Relaxed surfaces of NBe4C3BSi3 (P63mc)

Miller indices refer to the conventional cell with roughly a = 3.1 Å, c = 25.1 Å. A slab's termination, or an adsorbate's site, needn't be the most stable one. Unless it was free, the lattice is the bulk crystal's, which may come from another functional.

A (0001) slab (2 B, 8 Be, 6 C, 2 N and 6 Si atoms), relaxed in r2SCAN with the first 14 atoms held:
24
Lattice="3.0965 0 0 -1.5483 2.6817 0 0 0 37.4951" pbc="T T F"
C 0 0 12.828
Si 1.548 0.894 13.44
C 1.548 0.894 15.343
Si 0 0 15.96
N 0 0 17.709
Be 1.548 0.894 18.097
Be 0 0 19.398
C 1.548 0.894 20.015
Be 0 1.788 20.625
Be 1.548 0.894 21.877
B 0 1.788 22.641
Si 0 0 23.465
C 0 0 25.367
Si 0 1.788 25.979
Be 0 0 6.987
C 0 1.788 7.446
Be 1.548 0.894 8.072
Be 0 1.788 9.365
B 1.548 0.894 10.099
Si 0 0 10.933
C 0 1.788 27.871
Si 0 0 28.507
N 0 0 30.266
Be 0 1.788 30.445

A (10-10) slab (8 B, 32 Be, 24 C, 8 N and 24 Si atoms), relaxed in r2SCAN:
96
Lattice="3.0965 0 0 0 25.077 0 0 0 24.4467" pbc="T T F"
Be 0 1.624 7.038
Si 0 18.327 6.999
C 0 20.089 6.972
N 0 25.062 7.075
Si 0 23.416 7.15
B 1.548 17.327 7.622
C 1.548 2.261 7.734
Be 1.548 4.09 7.672
Si 1.548 20.711 7.687
C 1.548 22.64 7.73
Be 1.548 0.413 7.826
Be 1.548 15.376 7.939
B 0 4.893 8.438
Be 0 2.956 8.588
Be 0 16.627 8.603
C 0 14.797 8.736
C 0 10.207 8.802
Si 0 8.465 8.887
Be 0 13.024 9.056
Si 1.548 5.735 9.282
Be 1.548 1.711 9.542
C 1.548 7.65 9.465
Si 1.548 18.303 9.512
Si 1.548 10.805 9.553
C 1.548 20.19 9.556
Si 1.548 23.326 9.586
N 1.548 25.063 9.589
N 1.548 12.574 9.661
Be 1.548 14.281 9.673
Be 0 4.203 10.307
Be 0 0.403 10.427
C 0 2.318 10.405
B 0 17.48 10.443
Si 0 20.779 10.433
C 0 22.688 10.417
Be 0 15.505 10.53
B 1.548 4.976 11.221
Be 1.548 2.97 11.269
Si 1.548 8.295 11.334
C 1.548 10.191 11.379
Be 1.548 12.941 11.444
C 1.548 14.883 11.4
Be 1.548 16.753 11.4
Si 0 5.775 12.149
N 0 0.016 12.182
Be 0 1.732 12.152
C 0 7.668 12.196
Si 0 10.794 12.245
Si 0 23.332 12.202
N 0 12.554 12.265
Be 0 14.27 12.295
Si 0 18.314 12.297
C 0 20.207 12.25
Be 1.548 0.402 13.003
C 1.548 2.345 13.047
Be 1.548 4.214 13.047
Si 1.548 20.833 13.113
C 1.548 22.729 13.068
Be 1.548 15.508 13.178
B 1.548 17.515 13.225
Be 0 2.967 13.917
B 0 4.941 14.004
Si 0 8.24 14.014
C 0 10.149 14.029
Be 0 12.941 14.019
C 0 14.856 14.042
Be 0 16.741 14.14
N 1.548 0.035 14.786
Be 1.548 1.742 14.774
Si 1.548 5.764 14.934
C 1.548 7.652 14.891
Si 1.548 10.788 14.86
N 1.548 12.525 14.857
Be 1.548 14.25 14.905
Si 1.548 23.343 14.893
C 1.548 20.189 14.982
Si 1.548 18.274 15.165
Be 0 0.485 15.391
Si 0 21.004 15.559
C 0 22.746 15.645
C 0 2.258 15.71
Be 0 4.089 15.844
Be 0 15.495 15.859
B 0 17.432 16.008
Be 1.548 2.838 16.507
Be 1.548 12.951 16.621
C 1.548 10.102 16.717
C 1.548 14.8 16.713
B 1.548 4.788 16.825
Si 1.548 8.173 16.76
Be 1.548 16.629 16.775
Si 0 10.877 17.296
Si 0 5.788 17.447
N 0 12.524 17.372
Be 0 14.163 17.409
C 0 7.551 17.474

A (20-21) slab (16 B, 64 Be, 48 C, 16 N and 48 Si atoms), relaxed in r2SCAN with the first 83 atoms held:
192
Lattice="3.0965 0 0 1.5483 50.2256 0 0 0 25.5532" pbc="T T F"
B 1.548 4.69 10.61
Si 3.097 20.592 10.565
N 1.548 37.422 10.569
C 3.097 22.491 10.666
Be 1.548 39.11 10.66
Si 1.548 8.023 10.788
Be 3.097 25.241 10.813
C 1.548 9.923 10.889
C 3.097 27.157 10.916
Si 1.548 43.17 10.877
Be 1.548 12.673 11.036
Be 3.097 29.016 11.015
C 1.548 45.07 10.978
C 1.548 14.589 11.139
Si 1.548 48.197 11.146
Be 1.548 16.448 11.238
N 1.548 49.943 11.239
Be 3.097 1.405 11.329
Si 3.097 5.465 11.546
C 3.097 7.365 11.648
Be 3.097 40.287 11.618
B 3.097 42.3 11.725
Si 3.097 10.492 11.815
Be 1.548 27.719 11.841
N 3.097 12.238 11.908
B 1.548 29.732 11.949
Si 3.097 45.633 11.904
Be 3.097 13.925 11.999
C 3.097 47.533 12.005
Si 1.548 33.064 12.127
Be 1.548 0.057 12.152
Si 3.097 17.986 12.216
C 1.548 34.964 12.228
C 1.548 1.973 12.255
C 3.097 19.885 12.317
Be 1.548 3.832 12.354
Be 1.548 37.714 12.375
Si 3.097 23.012 12.484
C 1.548 39.63 12.478
N 3.097 24.759 12.578
Be 1.548 41.489 12.577
Be 3.097 26.446 12.668
Si 3.097 30.506 12.885
Be 1.548 15.102 12.957
C 3.097 32.406 12.987
B 1.548 17.116 13.064
Be 3.097 2.534 13.18
Si 1.548 20.448 13.243
Si 3.097 35.533 13.154
N 3.097 37.279 13.247
B 3.097 4.547 13.288
C 1.548 22.348 13.344
Be 3.097 38.966 13.338
Si 3.097 7.88 13.466
Be 1.548 25.098 13.491
C 3.097 9.78 13.567
C 1.548 27.014 13.594
Si 3.097 43.027 13.555
Be 3.097 12.53 13.714
Be 1.548 28.873 13.693
C 3.097 44.926 13.656
C 3.097 14.445 13.817
Si 3.097 48.054 13.823
Be 3.097 16.305 13.916
N 3.097 49.8 13.917
Be 1.548 1.261 14.007
Si 1.548 5.322 14.224
C 1.548 7.221 14.326
Be 1.548 40.144 14.296
B 1.548 42.157 14.403
Si 1.548 10.349 14.493
Be 3.097 27.575 14.519
N 1.548 12.095 14.586
B 3.097 29.588 14.626
Si 1.548 45.49 14.581
Be 1.548 13.782 14.676
C 1.548 47.389 14.683
Si 3.097 32.921 14.805
Be 1.548 50.139 14.83
C 3.097 1.829 14.933
Si 1.548 17.842 14.894
C 3.097 34.821 14.906
C 1.548 19.742 14.995
Si 3.097 18.324 6.962
C 3.097 20.085 7.059
Si 3.097 23.389 7.437
B 1.548 17.284 7.516
N 3.097 25.036 7.453
Be 3.097 26.676 7.524
Be 1.548 15.313 7.712
Si 1.548 20.66 7.814
C 1.548 22.582 7.975
Be 1.548 25.419 8.227
C 3.097 10.014 8.335
C 1.548 27.261 8.256
Be 1.548 29.083 8.319
Si 3.097 43.364 8.33
Si 3.097 8.275 8.379
C 3.097 45.124 8.39
C 3.097 14.673 8.472
Be 3.097 16.528 8.453
Si 1.548 5.465 8.695
Be 3.097 12.88 8.683
Si 3.097 48.452 8.729
Be 1.548 1.531 8.839
N 3.097 50.111 8.757
C 1.548 7.408 8.899
B 1.548 42.33 8.897
Be 1.548 40.368 9.05
Si 1.548 10.602 9.106
B 3.097 29.825 9.142
Si 1.548 45.698 9.142
Be 3.097 27.904 9.165
N 1.548 12.38 9.252
C 1.548 47.637 9.277
Be 1.548 14.104 9.367
Be 3.097 0.251 9.528
Si 1.548 18.148 9.469
C 3.097 2.125 9.591
Be 3.097 3.943 9.644
C 1.548 20.038 9.648
Si 3.097 33.322 9.699
C 3.097 35.068 9.659
C 3.097 39.711 9.798
Be 3.097 41.575 9.812
Si 1.548 23.16 9.864
N 1.548 24.888 9.963
Be 1.548 26.605 10.024
Si 1.548 30.596 10.035
Be 3.097 37.904 9.997
Be 3.097 15.27 10.304
B 3.097 17.252 10.329
C 1.548 32.497 10.263
Si 1.548 35.643 10.428
Be 1.548 2.707 10.532
Be 3.097 37.587 15.016
Be 3.097 3.713 15.106
C 3.097 39.476 15.126
Si 1.548 22.839 15.203
N 1.548 24.622 15.226
Be 1.548 26.331 15.305
Be 3.097 41.349 15.301
Be 3.097 15.027 15.639
Si 1.548 30.376 15.608
Si 3.097 20.468 15.675
C 1.548 32.272 15.653
B 3.097 16.979 15.779
Si 1.548 35.405 15.768
N 1.548 37.13 15.844
Be 1.548 2.412 15.861
C 3.097 22.198 15.919
Be 3.097 25.04 15.853
Be 1.548 38.836 15.969
B 1.548 4.406 16.079
Si 1.548 7.691 16.227
C 1.548 9.62 16.251
C 3.097 26.815 16.252
Be 1.548 12.433 16.351
Be 3.097 28.663 16.448
Si 1.548 42.811 16.402
C 1.548 44.722 16.377
C 1.548 14.312 16.483
Be 1.548 16.161 16.537
Si 1.548 47.866 16.535
N 1.548 49.634 16.538
Be 3.097 1.115 16.627
Si 3.097 10.328 16.917
C 3.097 7.14 16.967
Be 3.097 40.03 16.972
Si 3.097 45.486 17.024
Si 3.097 5.334 17.098
N 3.097 11.981 17.084
Be 1.548 27.376 17.068
Be 3.097 13.634 17.16
B 3.097 41.94 17.207
C 3.097 47.214 17.245
Be 3.097 50.058 17.174
B 1.548 29.314 17.455
Si 1.548 32.694 17.541
C 1.548 1.561 17.572
C 1.548 34.621 17.586
Be 1.548 37.468 17.628
C 1.548 39.298 17.8
Be 1.548 3.419 17.85
Be 1.548 41.115 17.943
Si 3.097 30.285 18.125
C 3.097 32.043 18.231
Si 3.097 35.365 18.203
Be 3.097 2.147 18.369
N 3.097 37.003 18.361
Be 3.097 38.638 18.469
B 3.097 4.083 18.586

A (10-11) slab (8 B, 32 Be, 24 C, 8 N and 24 Si atoms), relaxed in r2SCAN with the first 40 atoms held:
96
Lattice="3.0965 0 0 1.5483 25.2199 0 0 0 24.7427" pbc="T T F"
B 3.097 16.995 10.328
Be 3.097 1.114 10.427
C 1.548 9.643 10.441
Be 1.548 12.381 10.733
Si 3.097 20.314 10.683
Si 3.097 5.157 10.86
C 1.548 14.289 10.937
C 3.097 22.206 10.885
C 3.097 7.048 11.062
Be 1.548 16.14 11.135
Be 3.097 24.944 11.178
C 1.548 1.631 11.382
Si 3.097 10.162 11.395
Be 1.548 3.483 11.58
N 3.097 11.901 11.581
Be 3.097 13.581 11.761
Si 3.097 17.624 12.193
Be 3.097 2.143 12.335
C 3.097 19.516 12.395
B 3.097 4.148 12.55
Si 3.097 22.629 12.728
Be 1.548 14.706 12.78
Si 3.097 7.466 12.905
N 3.097 24.368 12.914
B 1.548 16.71 12.994
Be 1.548 0.828 13.094
C 3.097 9.358 13.107
Si 1.548 20.029 13.349
Be 3.097 12.096 13.4
Si 1.548 4.871 13.526
C 3.097 14.004 13.604
C 1.548 21.92 13.551
C 1.548 6.763 13.728
Be 3.097 15.855 13.802
Be 1.548 24.659 13.844
C 3.097 1.346 14.048
Si 1.548 9.877 14.061
Be 3.097 3.198 14.246
N 1.548 11.616 14.247
Be 1.548 13.296 14.427
Si 3.097 18.245 6.985
C 3.097 20 7.156
B 1.548 17.18 7.491
Be 1.548 15.207 7.571
Si 3.097 23.287 7.692
N 3.097 24.94 7.804
Si 3.097 8.139 7.853
C 3.097 9.878 7.894
Si 1.548 20.536 7.938
Be 1.548 1.358 7.954
Si 1.548 5.326 7.977
C 1.548 22.454 8.196
C 1.548 7.248 8.327
C 3.097 14.525 8.291
Be 3.097 12.72 8.4
Be 3.097 16.377 8.387
Be 3.097 0.045 8.582
C 3.097 1.913 8.731
Si 1.548 10.421 8.694
Be 3.097 3.735 8.862
N 1.548 12.187 8.936
Be 1.548 13.903 9.15
Si 1.548 17.933 9.483
Be 1.548 2.46 9.692
C 1.548 19.813 9.737
B 1.548 4.442 9.822
Si 1.548 22.916 10.113
Be 3.097 15.013 10.154
Si 1.548 7.753 10.26
N 1.548 24.643 10.295
Be 1.548 1.88 15.006
Si 1.548 17.254 15.025
C 1.548 19.167 15.095
B 1.548 3.848 15.307
Si 1.548 22.296 15.428
Be 3.097 14.449 15.465
N 1.548 24.064 15.521
Si 1.548 7.12 15.648
Be 3.097 0.544 15.704
C 1.548 9.038 15.77
B 3.097 16.349 15.782
Si 3.097 19.89 15.788
Be 1.548 11.834 16.028
C 3.097 21.607 16.099
Be 3.097 24.452 16.179
C 1.548 13.678 16.27
Si 3.097 4.72 16.379
C 3.097 6.53 16.356
Si 3.097 9.696 16.482
Be 1.548 15.48 16.486
C 1.548 0.941 16.666
N 3.097 11.334 16.738
Be 3.097 12.972 16.907
Be 1.548 2.789 17.033
Be 3.097 1.484 17.496
B 3.097 3.402 17.805
